Relaxed structures: P63/mmc Ru(0001) on Pm-3m YZn(110)

11 cells of Ru(0001) on 4 of YZn(110), with [5-4-10] along [001]; the film is strained by +4.7% and −1.8% in the plane and −0.4% along its normal. The learned potential PET-MAD placed the film on the substrate, for up to three pairs of terminations. DFT then relaxed up to 6 Å on each side of the interface, with the rest of the substrate held and the rest of the film rigid, and the same atoms of each slab alone.

The interface (Ru66Y20Zn20), relaxed in r2SCAN+rVV10:
106
Lattice="7.1059 0 0 0 10.0492 0 0 0 36" pbc="T T F"
Zn 1.774 2.506 6.609
Zn 5.327 2.506 6.609
Y 3.55 5.019 6.555
Y 7.103 5.019 6.555
Zn 1.774 7.53 6.609
Zn 5.327 7.53 6.609
Y 3.55 10.044 6.555
Y 7.103 10.044 6.555
Zn 1.78 -0.001 9
Zn 5.333 -0.001 9
Zn 1.78 5.024 9
Zn 5.333 5.024 9
Y 0.004 2.509 9.05
Y 3.556 2.509 9.05
Y 0.004 7.534 9.05
Y 3.556 7.534 9.05
Y 0 0 11.541
Y 3.553 0 11.541
Zn 1.776 2.512 11.541
Zn 5.329 2.512 11.541
Y 0 5.025 11.541
Y 3.553 5.025 11.541
Zn 1.776 7.537 11.541
Zn 5.329 7.537 11.541
Zn 1.778 0.005 13.998
Y 0.015 2.498 14.043
Zn 1.765 5.022 14.045
Zn 5.326 5.016 13.991
Y 3.539 7.529 14.039
Zn 5.325 10.044 14.038
Y 3.568 2.522 14.11
Y 7.089 7.535 14.097
Y 0.043 0.161 16.603
Y 7.045 4.698 16.576
Y 3.564 5.368 16.609
Y 3.498 9.82 16.58
Zn 5.05 2.437 16.77
Zn 2.234 2.503 16.781
Zn 1.303 7.463 16.785
Zn 5.611 7.606 16.776
Ru 1.802 0.075 18.953
Ru 6.22 1.081 18.99
Ru 3.699 1.909 18.975
Ru 1.08 2.808 19.005
Ru 5.652 3.701 18.998
Ru 0.578 5.566 19.022
Ru 5.079 6.394 18.994
Ru 2.514 7.375 18.994
Ru 7.007 8.214 18.968
Ru 4.492 9.118 18.999
Ru 3.072 4.529 19.06
Ru 4.771 0.661 21.049
Ru 2.175 1.591 21.046
Ru 3.516 6.143 21.048
Ru 2.849 8.909 21.036
Ru 0.259 9.816 21.012
Ru 6.715 2.499 21.091
Ru 4.149 3.402 21.082
Ru 1.539 4.325 21.082
Ru 6.087 5.226 21.06
Ru 0.939 7.063 21.056
Ru 5.44 7.956 21.054
Ru 1.778 0.055 23.149
Ru 6.956 8.281 23.142
Ru 6.306 0.961 23.155
Ru 3.712 1.878 23.158
Ru 1.14 2.788 23.173
Ru 5.658 3.718 23.166
Ru 3.078 4.623 23.162
Ru 0.496 5.544 23.168
Ru 5.022 6.447 23.164
Ru 2.439 7.373 23.155
Ru 4.37 9.186 23.158
Ru 4.777 0.666 25.282
Ru 2.193 1.579 25.282
Ru 6.715 2.493 25.282
Ru 4.131 3.407 25.282
Ru 1.547 4.32 25.282
Ru 6.068 5.234 25.282
Ru 3.485 6.147 25.282
Ru 0.901 7.061 25.282
Ru 5.423 7.974 25.282
Ru 2.839 8.888 25.282
Ru 0.255 9.802 25.282
Ru 1.785 0.054 27.418
Ru 6.307 0.968 27.418
Ru 3.723 1.881 27.418
Ru 1.139 2.795 27.418
Ru 5.661 3.708 27.418
Ru 3.077 4.622 27.418
Ru 0.493 5.535 27.418
Ru 5.015 6.449 27.418
Ru 2.431 7.362 27.418
Ru 6.953 8.276 27.418
Ru 4.369 9.19 27.418
Ru 4.761 0.679 29.459
Ru 2.177 1.593 29.459
Ru 6.699 2.507 29.459
Ru 4.115 3.42 29.459
Ru 1.531 4.334 29.459
Ru 6.053 5.247 29.459
Ru 3.469 6.161 29.459
Ru 0.885 7.074 29.459
Ru 5.407 7.988 29.459
Ru 2.823 8.902 29.459
Ru 0.239 9.815 29.459

The strained slab of P63/mmc Ru(0001) alone (Ru66), relaxed in r2SCAN+rVV10:
66
Lattice="7.1059 0 0 0 10.0492 0 0 0 24" pbc="T T F"
Ru 1.783 0.039 6.801
Ru 6.305 0.953 6.801
Ru 3.721 1.866 6.801
Ru 1.137 2.78 6.801
Ru 5.659 3.693 6.801
Ru 3.075 4.607 6.801
Ru 0.491 5.52 6.801
Ru 5.013 6.434 6.801
Ru 2.429 7.348 6.801
Ru 6.951 8.261 6.801
Ru 4.367 9.175 6.801
Ru 4.767 0.653 8.815
Ru 2.183 1.567 8.815
Ru 6.705 2.48 8.815
Ru 4.121 3.394 8.815
Ru 1.537 4.307 8.815
Ru 6.059 5.221 8.815
Ru 3.475 6.134 8.815
Ru 0.891 7.048 8.815
Ru 5.413 7.961 8.815
Ru 2.829 8.875 8.815
Ru 0.245 9.789 8.815
Ru 1.773 0.039 10.935
Ru 6.295 0.953 10.935
Ru 3.711 1.866 10.935
Ru 1.127 2.78 10.935
Ru 5.649 3.693 10.935
Ru 3.065 4.607 10.935
Ru 0.481 5.521 10.935
Ru 5.003 6.434 10.935
Ru 2.419 7.348 10.935
Ru 6.941 8.261 10.935
Ru 4.357 9.175 10.935
Ru 4.766 0.655 13.051
Ru 2.181 1.569 13.051
Ru 6.703 2.482 13.051
Ru 4.12 3.396 13.051
Ru 1.535 4.31 13.051
Ru 6.057 5.223 13.051
Ru 3.474 6.137 13.051
Ru 0.889 7.05 13.051
Ru 5.411 7.964 13.051
Ru 2.827 8.877 13.051
Ru 0.244 9.791 13.051
Ru 1.774 0.043 15.188
Ru 6.296 0.957 15.188
Ru 3.712 1.871 15.188
Ru 1.128 2.784 15.188
Ru 5.65 3.698 15.188
Ru 3.066 4.611 15.188
Ru 0.482 5.525 15.188
Ru 5.004 6.438 15.188
Ru 2.42 7.352 15.188
Ru 6.942 8.265 15.188
Ru 4.358 9.179 15.188
Ru 4.75 0.669 17.229
Ru 2.166 1.583 17.229
Ru 6.688 2.496 17.229
Ru 4.104 3.41 17.229
Ru 1.52 4.323 17.229
Ru 6.042 5.237 17.229
Ru 3.458 6.15 17.229
Ru 0.874 7.064 17.229
Ru 5.396 7.978 17.229
Ru 2.812 8.891 17.229
Ru 0.228 9.805 17.229
